Relaxed structures from a DFT study of the gas-phase abstraction AlH(CH3)2 + CH3 → AlH(CH2)(CH3) + CH4

They can include metastable forms and fragments. Learned potentials proposed many of the starting structures.

A free molecule (1 Al, 2 C and 6 H atoms, doublet), relaxed in ωB97X-D3(BJ):
9
pbc="F F F"
Al -0.493 -0.204 0.484
C -0.726 -1.454 -0.965
H -0.131 -1.445 -1.89
H -1.469 -2.263 -0.97
C 0.856 1.201 0.397
H 1.561 1.124 1.243
H 0.39 2.199 0.477
H 1.446 1.181 -0.534
H -1.434 -0.341 1.759
